Relaxed point defects in Mg2PN3 (Cmc21)

Each is one defect in a periodic cell, named by the atoms that it adds and removes. Nearby atoms may have rearranged, and its site needn't be the most stable one. Unless it was free, the lattice is the bulk crystal's, which may come from another functional.

One interstitial N atom (Mg24N37P12, charge -3), loosely relaxed in r2SCAN:
73
Lattice="9.7234 0 0 4.8617 8.4794 0 4.8617 2.8265 9.4153" pbc="T T T"
P 9.684 3.991 0.001
N 9.632 5.435 0.786
N 4.862 0.669 1.615
N 9.681 3.291 1.618
N 4.851 6.25 1.606
N 3.473 3.943 1.947
N 6.236 3.951 1.944
N 1.361 1.043 2.019
N 8.344 1.017 2.028
Mg 11.129 4.777 2.134
Mg 3.245 1.88 2.191
Mg 6.475 1.889 2.199
Mg 8.257 4.82 2.174
N 11.142 6.936 2.216
Mg 6.406 7.522 2.213
Mg 13.018 7.504 2.225
P 9.707 1.849 2.3
P 4.851 4.72 2.284
N 8.275 6.975 2.288
P 9.715 7.664 2.416
N 4.861 5.013 3.941
N 9.707 2.176 3.983
N 9.759 7.963 4.07
N 3.498 1.752 4.304
N 6.229 1.773 4.324
N 11.071 4.527 4.273
N 8.37 4.551 4.296
N 6.186 7.362 4.347
Mg 11.29 6.602 4.444
N 13.226 7.337 4.372
Mg 6.467 3.795 4.544
Mg 12.974 3.78 4.535
Mg 8.137 6.646 4.454
Mg 12.98 9.404 4.527
Mg 16.176 9.414 4.517
P 9.718 3.73 4.634
P 14.584 6.52 4.687
P 9.727 9.465 4.693
N 9.713 3.461 6.306
N 14.596 6.187 6.298
N 9.712 9.166 6.357
N 11.029 6.772 6.547
N 6.238 3.898 6.619
N 13.206 3.896 6.615
N 8.36 6.794 6.56
N 15.928 9.589 6.628
N 13.223 9.575 6.658
Mg 12.971 7.456 6.755
Mg 16.162 7.492 6.827
Mg 11.341 4.746 6.91
Mg 8.103 4.752 6.893
P 9.705 7.574 6.943
Mg 11.335 10.371 6.938
P 14.58 10.398 6.996
Mg 17.809 10.365 6.96
P 14.584 4.672 7.064
N 9.718 7.831 8.634
N 14.584 10.715 8.642
N 14.596 4.875 8.67
N 13.078 7.02 8.67
N 16.062 7.093 8.77
N 8.367 4.536 9.018
N 11.081 4.53 9.019
N 11.101 10.148 9.051
N 18.047 10.147 9.057
Mg 11.289 6.557 9.246
Mg 13.071 9.226 9.207
Mg 6.445 3.769 9.282
Mg 13.004 3.775 9.285
Mg 8.138 6.564 9.25
Mg 16.029 9.257 9.349
P 9.712 9.364 9.349
P 9.723 3.73 9.354

One interstitial N atom (Mg24N37P12, charge +2, atomic moments summing to 0.7 μB), relaxed in r2SCAN:
73
Lattice="9.7234 0 0 4.8617 8.4794 0 4.8617 2.8265 9.4153" pbc="T T T"
N 4.814 0.613 1.569
N 9.79 3.533 1.574
N 4.916 6.276 1.584
N 8.573 1.287 1.659
N 1.416 1.137 1.883
N 3.525 3.966 1.938
N 6.259 3.967 1.916
N 11 6.709 1.877
N 8.318 6.794 1.969
Mg 12.913 7.188 2.127
Mg 3.292 1.91 2.161
Mg 6.158 1.998 2.194
Mg 11.348 4.748 2.211
Mg 8.147 4.762 2.157
Mg 6.45 7.558 2.186
P 10.011 2.125 2.305
P 4.901 4.753 2.273
P 9.697 7.566 2.269
N 7.826 0.734 2.443
N 9.749 2.226 3.907
N 4.903 5.041 3.94
N 9.77 7.883 3.928
N 13.22 7.337 4.245
N 3.494 1.715 4.285
N 6.202 1.785 4.308
N 11.117 4.547 4.319
N 8.389 4.568 4.272
N 6.222 7.406 4.301
Mg 8.148 6.625 4.497
Mg 6.491 3.811 4.552
P 9.734 3.787 4.649
Mg 13.033 3.772 4.553
Mg 11.303 6.605 4.576
P 14.604 6.573 4.62
P 9.723 9.403 4.632
Mg 12.958 9.391 4.601
Mg 16.186 9.424 4.597
N 9.713 3.455 6.291
N 14.569 6.29 6.281
N 9.745 9.118 6.29
N 8.385 6.791 6.618
N 13.225 9.593 6.637
N 13.238 3.93 6.7
N 6.246 3.976 6.656
N 11.109 6.782 6.669
N 15.95 9.61 6.674
Mg 16.194 7.544 6.844
Mg 11.3 4.733 6.854
Mg 8.155 4.757 6.88
Mg 13.01 7.556 6.927
Mg 17.873 10.336 6.874
Mg 11.32 10.392 6.881
P 14.606 4.768 6.98
P 9.739 7.585 6.981
P 14.576 10.405 6.986
N 14.614 5.077 8.645
N 9.747 7.891 8.641
N 14.566 10.709 8.639
Mg 12.987 3.768 8.935
N 8.383 4.586 8.988
N 11.099 4.551 9.021
N 13.253 7.404 9.032
N 15.99 7.385 8.951
N 11.092 10.237 8.993
Mg 6.487 3.794 9.147
N 18.085 10.206 9.057
Mg 8.165 6.628 9.217
Mg 11.333 6.612 9.206
Mg 16.148 9.431 9.173
P 9.721 3.754 9.322
P 14.631 6.62 9.285
P 9.751 9.414 9.333
Mg 12.989 9.456 9.258

One interstitial N atom (Mg24N37P12, charge -2, atomic moments summing to 0.7 μB), loosely relaxed in r2SCAN:
73
Lattice="9.7234 0 0 4.8617 8.4794 0 4.8617 2.8265 9.4153" pbc="T T T"
N 9.535 5.405 0.664
N 4.902 0.659 1.615
N 9.7 3.3 1.626
N 4.832 6.251 1.608
N 6.246 3.968 1.944
N 1.359 1.049 2.008
N 8.34 1.023 2.015
N 3.493 3.917 1.969
Mg 11.191 4.702 2.148
N 11.084 6.815 2.112
Mg 3.257 1.849 2.2
Mg 6.479 1.914 2.206
Mg 8.241 4.802 2.162
N 8.262 6.981 2.221
Mg 6.376 7.531 2.23
Mg 12.969 7.494 2.193
P 9.708 1.842 2.308
P 4.857 4.724 2.295
P 9.713 7.642 2.382
N 9.705 2.17 3.985
N 4.861 5.019 3.954
N 9.8 7.939 4.032
N 3.491 1.714 4.318
N 6.222 1.786 4.327
N 11.09 4.504 4.285
N 8.382 4.555 4.285
N 13.212 7.344 4.339
Mg 8.144 6.644 4.448
N 6.189 7.358 4.359
Mg 12.995 3.753 4.539
Mg 11.297 6.568 4.47
Mg 12.969 9.408 4.529
Mg 16.165 9.406 4.545
P 9.721 3.724 4.635
Mg 6.475 3.81 4.56
P 14.569 6.535 4.678
P 9.737 9.447 4.685
N 9.716 3.457 6.306
N 14.559 6.219 6.307
N 9.732 9.146 6.346
N 13.22 3.891 6.642
N 8.382 6.786 6.554
N 11.061 6.763 6.58
N 6.236 3.94 6.657
N 13.207 9.597 6.661
N 15.917 9.571 6.662
Mg 12.973 7.515 6.787
Mg 16.181 7.472 6.834
Mg 11.336 4.728 6.897
Mg 8.124 4.755 6.909
Mg 17.816 10.346 6.944
Mg 11.319 10.392 6.932
P 9.722 7.568 6.95
P 14.57 10.401 7.002
P 14.573 4.709 7.055
N 9.726 7.84 8.637
N 14.585 10.729 8.648
N 14.564 4.955 8.684
N 13.107 7.091 8.745
N 16.101 7.086 8.816
N 8.373 4.536 9.031
N 11.088 4.549 9.011
N 18.028 10.145 9.048
N 11.063 10.186 9.044
Mg 6.438 3.8 9.276
Mg 12.991 3.758 9.279
Mg 8.182 6.557 9.279
Mg 11.283 6.572 9.253
Mg 16.021 9.245 9.265
Mg 13.017 9.396 9.277
P 9.738 3.742 9.356
P 14.593 6.696 9.393
P 9.694 9.373 9.352

One interstitial P atom (Mg24N36P13, charge +5), loosely relaxed in r2SCAN:
73
Lattice="9.7234 0 0 4.8617 8.4794 0 4.8617 2.8265 9.4153" pbc="T T T"
P 4.868 0.988 0.015
P 9.811 3.642 0.013
N 8.107 4.019 0.115
P 7.208 2.844 0.943
N 4.868 0.637 1.623
N 10.036 3.497 1.65
N 5.031 6.139 1.57
N 8.15 1.667 1.689
N 8.427 6.761 1.798
N 10.886 0.965 1.886
N 3.531 3.901 1.855
Mg 3.194 1.874 2.127
N 6.308 3.649 2.057
N 11.147 6.822 2.063
Mg 13.12 7.47 2.09
Mg 6.524 7.465 2.184
P 9.78 2.023 2.289
P 4.863 4.658 2.257
Mg 8.335 4.819 2.264
Mg 11.461 4.779 2.326
P 9.72 7.565 2.286
Mg 6.284 1.499 2.69
N 9.727 2.197 3.931
N 4.927 4.967 3.896
N 9.649 7.871 3.944
N 3.528 1.761 4.202
N 8.398 4.542 4.283
N 6.281 7.339 4.271
N 13.297 7.41 4.271
N 11.135 4.553 4.394
Mg 11.3 6.674 4.405
Mg 16.221 9.405 4.525
N 6.27 1.611 4.611
Mg 6.506 3.729 4.6
Mg 13.056 3.74 4.611
P 14.66 6.532 4.579
Mg 8.127 6.556 4.61
P 9.742 3.751 4.656
P 9.638 9.375 4.702
Mg 13.115 9.465 4.752
N 14.586 6.225 6.248
N 9.7 3.445 6.308
N 9.507 9.096 6.319
Mg 13.019 7.518 6.501
Mg 11.319 4.767 6.616
N 11.016 6.874 6.596
N 15.992 9.626 6.606
N 6.234 3.883 6.673
N 8.258 6.69 6.669
N 13.219 3.942 6.779
Mg 16.106 7.581 6.834
Mg 11.276 10.283 6.831
Mg 8.118 4.667 6.918
P 9.536 7.592 6.939
N 13.31 9.536 6.884
P 14.639 4.73 6.99
P 14.684 10.428 7.033
Mg 17.816 10.373 6.975
Mg 11.21 6.94 8.566
N 9.511 7.886 8.603
N 14.718 5.031 8.662
N 14.828 10.851 8.672
N 15.698 7.535 8.908
N 11.118 10.066 8.923
Mg 13.089 3.737 8.964
N 8.377 4.552 9.042
Mg 13.088 9.533 9.124
Mg 6.464 3.645 9.173
N 11.17 4.849 9.195
Mg 8.006 6.603 9.181
N 18.121 10.245 9.216
P 9.748 9.357 9.345
Mg 16.207 9.462 9.36

One interstitial P atom (Mg24N36P13, charge +4, atomic moments summing to 0.7 μB), loosely relaxed in r2SCAN:
73
Lattice="9.7234 0 0 4.8617 8.4794 0 4.8617 2.8265 9.4153" pbc="T T T"
P 9.765 3.615 0.035
P 7.122 3.011 0.85
N 4.938 0.658 1.606
N 4.963 6.206 1.567
N 9.84 3.399 1.671
N 8.42 6.77 1.818
N 1.417 1.05 1.948
N 3.495 3.951 1.867
N 8.439 1.068 1.986
N 6.258 3.8 1.99
N 11.135 6.792 2.056
Mg 3.292 1.911 2.168
Mg 6.515 7.502 2.179
Mg 13.101 7.492 2.158
P 9.819 1.86 2.347
P 4.811 4.735 2.261
Mg 11.356 4.722 2.277
Mg 8.299 4.801 2.293
P 9.731 7.572 2.281
Mg 6.517 1.471 2.587
N 4.915 4.987 3.902
N 9.643 7.897 3.928
N 9.802 2.185 3.993
N 3.553 1.805 4.225
N 8.385 4.518 4.307
N 6.255 7.349 4.271
N 13.264 7.353 4.344
N 11.119 4.561 4.384
Mg 11.277 6.657 4.388
N 6.295 1.631 4.536
Mg 16.276 9.411 4.535
Mg 6.479 3.724 4.603
Mg 13.04 3.775 4.598
P 14.648 6.533 4.614
Mg 8.116 6.563 4.579
P 9.749 3.726 4.659
P 9.674 9.414 4.664
Mg 13.143 9.433 4.658
N 9.707 3.448 6.32
N 14.606 6.227 6.288
N 9.538 9.133 6.293
N 10.976 6.883 6.521
Mg 13.015 7.519 6.488
Mg 11.313 4.768 6.621
N 8.233 6.721 6.642
N 15.99 9.613 6.637
N 6.219 3.886 6.68
N 13.203 3.966 6.756
Mg 11.297 10.301 6.834
Mg 8.111 4.682 6.892
P 9.513 7.622 6.893
Mg 16.092 7.579 6.876
N 13.299 9.536 6.86
P 14.614 4.719 7.011
P 14.67 10.42 7.029
Mg 17.819 10.41 6.98
Mg 11.201 6.964 8.446
N 9.514 7.897 8.577
N 14.673 4.996 8.695
N 14.791 10.84 8.674
N 11.104 10.093 8.939
N 8.385 4.575 9.022
N 15.724 7.481 8.988
N 11.14 4.894 9.113
Mg 13.054 9.441 9.14
N 18.082 10.213 9.114
Mg 6.495 3.67 9.23
Mg 13.085 3.722 9.172
Mg 8.016 6.614 9.198
P 9.716 9.383 9.319
Mg 16.194 9.451 9.344
P 9.72 3.817 9.406
N 12.953 6.975 9.384

N in place of one Mg atom (Mg23N37P12, charge +1), loosely relaxed in r2SCAN:
72
Lattice="9.7234 0 0 4.8617 8.4794 0 4.8617 2.8265 9.4153" pbc="T T T"
N 4.863 0.6 1.585
N 9.816 3.432 1.622
N 4.878 6.28 1.593
N 1.421 1.07 1.874
N 3.46 3.943 1.875
N 6.199 3.93 1.987
N 8.363 6.758 1.981
N 11.096 6.76 1.979
N 8.419 1.14 2.074
Mg 8.136 4.685 2.125
Mg 6.456 1.886 2.191
P 9.841 1.864 2.219
Mg 13.027 7.522 2.206
Mg 3.271 1.887 2.273
P 4.816 4.727 2.278
Mg 11.333 4.725 2.264
P 9.725 7.563 2.303
Mg 6.457 7.564 2.391
N 4.746 4.981 3.943
N 9.736 7.879 3.952
N 9.958 2.179 4.143
N 8.351 4.465 4.232
N 6.311 1.68 4.328
N 3.661 1.856 4.303
N 13.241 7.364 4.29
N 11.083 4.598 4.367
N 6.255 7.139 4.405
Mg 6.393 3.764 4.481
Mg 8.171 6.578 4.497
Mg 13.025 9.367 4.472
Mg 12.967 3.775 4.619
Mg 11.336 6.654 4.567
P 9.771 9.411 4.64
P 9.722 3.866 4.719
P 14.554 6.492 4.654
N 15.75 9.837 4.787
N 15.781 9.81 6.144
N 14.463 6.24 6.327
N 9.718 9.087 6.298
N 9.656 3.586 6.361
N 6.18 3.952 6.628
N 8.38 6.757 6.626
Mg 16.171 7.491 6.61
N 13.2 9.632 6.617
N 13.17 3.914 6.731
N 11.106 6.792 6.675
Mg 11.273 10.378 6.838
Mg 17.897 10.356 6.789
Mg 8.042 4.771 6.92
Mg 12.984 7.56 6.946
P 14.541 4.732 7.016
Mg 11.317 4.781 6.966
P 9.726 7.567 6.997
P 14.433 10.547 6.967
N 14.68 10.658 8.59
N 14.589 5.029 8.682
N 9.704 7.849 8.658
N 15.918 7.403 8.869
N 11.075 10.173 8.938
N 8.373 4.499 8.966
N 18.055 10.167 8.973
N 11.109 4.558 9.066
N 13.211 7.37 9.086
Mg 6.464 3.72 9.224
Mg 13.003 3.743 9.209
Mg 8.098 6.591 9.208
Mg 11.283 6.613 9.29
P 14.605 6.577 9.33
P 9.724 9.385 9.333
Mg 12.974 9.433 9.305
P 9.743 3.758 9.354
Mg 16.195 9.375 9.361

N in place of one Mg atom (Mg23N37P12, charge +3), loosely relaxed in r2SCAN:
72
Lattice="9.7234 0 0 4.8617 8.4794 0 4.8617 2.8265 9.4153" pbc="T T T"
N 4.868 0.578 1.579
N 9.816 3.412 1.625
N 4.868 6.271 1.587
N 1.416 1.053 1.843
N 3.477 3.942 1.956
N 6.209 3.932 1.981
N 8.358 6.743 2.002
N 11.092 6.751 1.999
N 8.415 1.137 2.124
Mg 6.446 1.887 2.142
Mg 8.153 4.662 2.116
P 9.849 1.85 2.216
Mg 3.267 1.859 2.171
Mg 13.018 7.517 2.192
P 4.849 4.742 2.276
Mg 11.317 4.718 2.261
Mg 6.45 7.551 2.294
P 9.725 7.553 2.297
N 4.822 5.025 3.944
N 9.722 7.868 3.954
N 3.668 1.84 4.223
N 10.012 2.13 4.158
N 8.362 4.443 4.222
N 6.237 1.698 4.307
N 13.21 7.356 4.289
N 11.089 4.587 4.364
N 6.205 7.247 4.355
Mg 13.015 9.384 4.431
Mg 6.429 3.766 4.518
Mg 8.15 6.571 4.48
Mg 12.976 3.791 4.583
Mg 11.312 6.63 4.572
P 9.754 9.366 4.645
P 9.733 3.867 4.729
P 14.523 6.528 4.664
N 15.797 9.848 4.828
N 15.802 9.817 6.157
N 14.498 6.262 6.321
N 9.674 9.09 6.286
N 9.666 3.588 6.366
N 6.196 3.951 6.645
N 8.361 6.751 6.604
N 13.19 9.644 6.578
N 13.189 3.927 6.684
N 11.092 6.803 6.678
Mg 16.176 7.495 6.701
Mg 8.057 4.775 6.945
Mg 12.979 7.569 6.948
Mg 11.262 10.372 6.862
Mg 17.903 10.391 6.887
P 14.552 4.737 7.009
Mg 11.333 4.779 6.969
P 9.702 7.555 6.997
P 14.415 10.554 6.964
N 14.665 10.653 8.584
N 14.583 5.031 8.672
N 9.671 7.85 8.654
N 15.932 7.4 8.906
N 11.077 10.156 8.947
N 8.378 4.514 8.997
N 18.054 10.188 9.002
N 11.119 4.551 9.077
N 13.221 7.369 9.085
Mg 6.459 3.718 9.188
Mg 8.099 6.59 9.242
Mg 13.013 3.761 9.254
Mg 11.285 6.62 9.263
P 14.607 6.57 9.337
P 9.716 9.384 9.334
Mg 12.977 9.42 9.312
P 9.749 3.753 9.354
Mg 16.188 9.382 9.376

N in place of one Mg atom (Mg23N37P12, charge -1, atomic moments summing to 1.4 μB), loosely relaxed in r2SCAN:
72
Lattice="9.7234 0 0 4.8617 8.4794 0 4.8617 2.8265 9.4153" pbc="T T T"
N 4.848 0.633 1.617
N 9.64 3.452 1.588
N 4.948 6.268 1.618
N 8.371 1.051 1.926
N 1.344 1.168 1.858
N 3.476 3.982 1.875
N 11.041 6.751 1.882
Mg 3.226 1.933 1.987
N 6.21 3.887 1.995
N 8.311 6.794 2.014
Mg 11.268 4.696 2.123
Mg 12.986 7.484 2.114
Mg 6.497 1.844 2.187
Mg 8.107 4.723 2.248
P 9.706 1.912 2.29
P 4.849 4.723 2.287
P 9.709 7.561 2.263
Mg 6.42 7.675 2.413
N 9.614 2.256 3.896
N 4.81 4.96 3.955
N 9.773 7.828 3.951
N 3.776 1.763 4.093
N 13.215 7.302 4.238
N 6.362 1.658 4.314
N 11.046 4.548 4.264
N 8.348 4.574 4.38
N 6.219 7.232 4.42
Mg 6.451 3.76 4.529
Mg 11.333 6.546 4.527
Mg 13.162 9.344 4.538
P 9.706 3.705 4.631
Mg 12.914 3.81 4.562
Mg 8.135 6.609 4.556
P 9.933 9.3 4.647
N 2.608 1.712 4.728
P 14.556 6.499 4.652
N 9.739 3.407 6.311
N 14.463 6.226 6.318
N 9.715 9.1 6.276
N 11.075 6.752 6.631
N 13.212 9.567 6.638
N 6.195 3.941 6.664
N 13.197 3.859 6.657
N 8.354 6.778 6.692
Mg 16.121 7.566 6.683
Mg 8.13 4.707 6.845
Mg 11.297 4.683 6.911
Mg 12.971 7.544 6.941
Mg 17.758 10.302 6.935
Mg 11.332 10.373 6.883
P 14.531 4.713 7.003
P 9.727 7.552 7.003
N 15.903 9.531 7.014
P 14.559 10.36 7.053
N 14.505 5.012 8.654
N 9.771 7.859 8.658
N 14.43 10.723 8.709
N 11.069 4.516 9.015
N 8.344 4.604 9.033
N 15.906 7.309 9.003
N 13.181 7.383 9.023
N 11.066 10.212 8.952
Mg 8.098 6.652 9.149
Mg 16.098 9.381 9.141
N 18.076 10.141 9.068
Mg 6.415 3.779 9.209
Mg 12.981 3.715 9.259
Mg 11.304 6.562 9.294
P 14.539 6.552 9.345
Mg 12.922 9.425 9.321
P 9.681 3.753 9.359
P 9.75 9.393 9.365

N in place of one Mg atom (Mg23N37P12, charge -3), loosely relaxed in r2SCAN:
72
Lattice="9.7234 0 0 4.8617 8.4794 0 4.8617 2.8265 9.4153" pbc="T T T"
N 4.739 0.659 1.616
N 9.657 3.472 1.586
N 4.944 6.249 1.625
N 1.294 1.134 1.804
N 8.344 1.094 1.857
N 3.434 3.976 1.902
N 11.034 6.806 1.864
N 6.175 3.857 2.007
N 8.314 6.761 2.042
Mg 12.989 7.523 2.089
Mg 11.245 4.74 2.154
Mg 6.449 1.8 2.26
P 9.687 1.912 2.256
P 4.816 4.706 2.306
Mg 8.065 4.686 2.287
P 9.689 7.595 2.277
Mg 6.418 7.674 2.406
Mg 3.114 1.89 2.457
N 9.637 2.268 3.865
N 9.753 7.89 3.945
N 4.789 4.972 3.961
N 4.328 2.124 4.218
N 13.213 7.284 4.232
N 10.951 4.639 4.282
N 6.657 1.481 4.39
N 2.816 1.829 4.44
N 8.253 4.531 4.404
N 6.195 7.249 4.412
Mg 6.286 3.586 4.527
Mg 8.128 6.644 4.52
Mg 11.307 6.613 4.545
P 9.658 3.712 4.621
Mg 12.843 3.801 4.552
P 14.554 6.484 4.642
Mg 13.352 9.281 4.623
P 10.076 9.366 4.665
N 9.696 3.385 6.301
N 14.485 6.226 6.317
N 9.777 9.076 6.293
Mg 17.708 10.296 6.473
N 8.354 6.786 6.644
N 6.146 3.892 6.664
N 13.139 3.915 6.702
N 11.075 6.733 6.659
Mg 16.134 7.59 6.661
N 13.252 9.503 6.715
Mg 8.074 4.708 6.77
Mg 11.234 4.677 6.908
Mg 11.364 10.329 6.891
P 14.509 4.706 7.007
Mg 12.963 7.498 6.968
P 9.723 7.552 7
N 15.923 9.557 7.003
P 14.57 10.352 7.081
N 14.529 5.025 8.657
N 9.73 7.832 8.669
N 14.434 10.719 8.727
N 8.316 4.585 8.909
N 11.028 4.509 9.021
N 15.895 7.34 8.985
N 13.159 7.352 9.038
N 11.088 10.168 8.966
Mg 16.153 9.416 9.109
N 18.094 10.152 9.093
Mg 12.958 3.706 9.174
Mg 6.426 3.761 9.204
Mg 8.07 6.594 9.219
Mg 11.272 6.538 9.316
P 14.544 6.559 9.346
Mg 12.945 9.396 9.329
P 9.623 3.769 9.357
P 9.741 9.38 9.365

N in place of one Mg atom (Mg23N37P12, charge -5), loosely relaxed in r2SCAN:
72
Lattice="9.7234 0 0 4.8617 8.4794 0 4.8617 2.8265 9.4153" pbc="T T T"
Mg 6.412 3.769 0.01
N 4.776 0.701 1.622
N 9.547 3.496 1.622
N 4.966 6.221 1.619
N 3.456 3.868 1.733
N 10.977 1.184 1.826
N 8.3 1.127 1.865
N 11.101 6.795 1.851
Mg 11.286 4.686 2.017
Mg 13.059 7.547 2.038
N 6.174 3.899 2.122
N 8.388 6.82 2.092
Mg 6.447 1.852 2.337
P 9.638 1.945 2.263
P 4.727 4.68 2.263
P 9.788 7.629 2.28
Mg 8.034 4.799 2.398
Mg 3.076 1.635 2.799
Mg 6.465 7.84 2.869
N 9.647 2.294 3.881
N 4.396 4.947 3.857
N 10.021 7.972 3.905
N 11.036 4.582 4.24
N 13.38 7.427 4.178
N 4.336 2.289 4.304
N 6.284 6.458 4.439
N 7.366 8.864 4.415
N 6.683 1.625 4.459
Mg 6.206 3.756 4.48
N 8.352 4.606 4.45
Mg 11.459 6.621 4.486
Mg 8.267 6.862 4.473
P 9.698 3.735 4.632
P 14.477 6.324 4.631
Mg 12.818 3.774 4.655
Mg 13.334 9.365 4.655
P 10.078 9.491 4.661
Mg 16.267 7.856 5.995
Mg 7.95 10.079 6.077
N 9.756 3.415 6.312
N 14.219 6.164 6.278
N 9.829 9.118 6.296
N 6.087 3.968 6.637
N 11.107 6.77 6.595
Mg 8.033 4.78 6.662
N 8.387 6.839 6.673
N 13.267 9.572 6.736
N 13.074 3.805 6.755
Mg 11.367 10.413 6.859
Mg 11.235 4.741 6.96
P 14.419 4.694 7.018
P 9.767 7.598 6.986
Mg 12.955 7.577 7.018
N 15.941 9.574 7.012
P 14.599 10.391 7.106
N 14.449 5.05 8.665
N 9.793 7.864 8.655
N 8.291 4.548 8.827
N 14.497 10.747 8.754
N 11.093 10.217 8.942
N 10.999 4.6 9.03
Mg 8.059 6.583 9.079
N 15.873 7.334 9.14
N 13.132 7.424 9.059
Mg 16.201 9.38 9.08
Mg 12.905 3.69 9.155
Mg 6.403 3.793 9.244
N 18.106 10.163 9.197
P 9.612 3.814 9.36
P 14.494 6.592 9.383
P 9.77 9.407 9.386
Mg 12.941 9.48 9.408

N in place of one Mg atom (Mg23N37P12, charge +2, atomic moments summing to 0.7 μB), loosely relaxed in r2SCAN:
72
Lattice="9.7234 0 0 4.8617 8.4794 0 4.8617 2.8265 9.4153" pbc="T T T"
N 4.876 0.582 1.584
N 9.809 3.429 1.616
N 4.879 6.278 1.6
N 1.419 1.071 1.862
N 3.46 3.944 1.904
N 6.199 3.925 1.98
N 11.087 6.745 1.99
N 8.353 6.752 1.994
N 8.418 1.138 2.099
Mg 3.278 1.882 2.142
Mg 8.134 4.675 2.12
Mg 6.456 1.89 2.155
P 9.843 1.867 2.214
Mg 13.017 7.51 2.207
P 4.827 4.729 2.282
Mg 11.322 4.713 2.263
P 9.72 7.547 2.294
Mg 6.446 7.566 2.374
N 4.779 4.99 3.948
N 9.726 7.858 3.96
N 9.965 2.16 4.147
N 3.749 1.864 4.199
N 8.344 4.457 4.227
N 6.274 1.685 4.307
N 13.217 7.35 4.297
N 11.075 4.582 4.368
N 6.229 7.211 4.408
Mg 13.037 9.365 4.437
Mg 6.403 3.776 4.497
Mg 8.14 6.566 4.49
Mg 12.964 3.806 4.6
Mg 11.328 6.623 4.571
P 9.809 9.342 4.648
P 9.71 3.868 4.727
P 14.549 6.508 4.657
N 15.805 9.915 4.798
N 15.807 9.863 6.123
N 14.477 6.241 6.33
N 9.687 9.088 6.284
N 9.644 3.6 6.37
N 6.187 3.943 6.64
N 8.368 6.754 6.617
Mg 16.168 7.48 6.638
N 13.206 9.627 6.582
N 13.178 3.908 6.707
N 11.094 6.794 6.679
Mg 12.981 7.553 6.939
Mg 11.278 10.375 6.86
Mg 17.914 10.375 6.906
P 14.544 4.729 7.013
Mg 8.038 4.779 6.953
Mg 11.325 4.778 6.973
P 9.71 7.551 7.002
P 14.417 10.558 6.958
N 14.674 10.657 8.576
N 14.58 5.028 8.678
N 9.686 7.849 8.656
N 15.918 7.403 8.869
N 11.075 10.163 8.942
N 8.379 4.505 9.004
N 18.058 10.176 9.007
N 11.117 4.554 9.074
N 13.213 7.376 9.082
Mg 6.454 3.717 9.208
Mg 13.011 3.753 9.25
Mg 8.091 6.602 9.229
Mg 11.283 6.62 9.282
P 14.601 6.577 9.325
P 9.725 9.378 9.347
Mg 12.975 9.429 9.317
P 9.754 3.748 9.357
Mg 16.187 9.374 9.371

N in place of one Mg atom (Mg23N37P12, charge -2, atomic moments summing to 0.7 μB), loosely relaxed in r2SCAN:
72
Lattice="9.7234 0 0 4.8617 8.4794 0 4.8617 2.8265 9.4153" pbc="T T T"
N 4.767 0.649 1.622
N 9.653 3.455 1.587
N 4.916 6.262 1.613
N 8.377 1.058 1.875
N 1.339 1.152 1.859
N 3.435 3.987 1.902
N 11.04 6.797 1.851
N 6.176 3.873 1.995
N 8.314 6.767 2.031
Mg 11.241 4.737 2.132
Mg 12.981 7.505 2.131
Mg 6.48 1.813 2.195
Mg 3.17 1.944 2.298
P 9.702 1.909 2.279
P 4.819 4.718 2.299
Mg 8.08 4.696 2.258
P 9.696 7.578 2.267
Mg 6.412 7.658 2.39
N 9.616 2.266 3.88
N 9.769 7.848 3.949
N 4.799 4.967 3.96
N 4.118 1.97 4.15
N 13.206 7.288 4.248
N 6.551 1.554 4.33
N 10.977 4.607 4.268
N 8.285 4.555 4.383
N 6.2 7.249 4.406
Mg 6.383 3.668 4.51
Mg 12.857 3.822 4.539
Mg 8.127 6.628 4.529
N 2.792 1.809 4.583
P 9.667 3.715 4.623
P 14.556 6.491 4.649
Mg 11.314 6.572 4.562
Mg 13.27 9.308 4.598
P 10.047 9.317 4.659
N 9.697 3.4 6.304
N 14.482 6.223 6.318
N 9.789 9.077 6.285
N 6.162 3.905 6.643
N 13.155 3.893 6.673
N 11.076 6.723 6.664
N 8.353 6.796 6.658
Mg 16.127 7.595 6.655
N 13.221 9.529 6.688
Mg 17.743 10.274 6.724
Mg 8.09 4.718 6.806
Mg 11.253 4.665 6.922
Mg 11.353 10.356 6.91
P 14.518 4.701 6.997
P 9.731 7.546 7.007
Mg 12.967 7.512 6.959
N 15.895 9.556 7.006
P 14.549 10.361 7.072
N 14.528 5.012 8.651
N 9.752 7.84 8.668
N 14.412 10.728 8.722
N 11.05 4.5 9.037
N 8.328 4.606 8.956
N 15.896 7.329 8.993
N 13.166 7.354 9.035
N 18.086 10.137 9.009
N 11.08 10.194 8.98
Mg 16.121 9.407 9.112
Mg 12.977 3.698 9.203
Mg 6.432 3.776 9.234
Mg 8.077 6.624 9.195
Mg 11.282 6.542 9.297
P 14.544 6.55 9.345
Mg 12.934 9.401 9.326
P 9.637 3.765 9.364
P 9.738 9.387 9.352
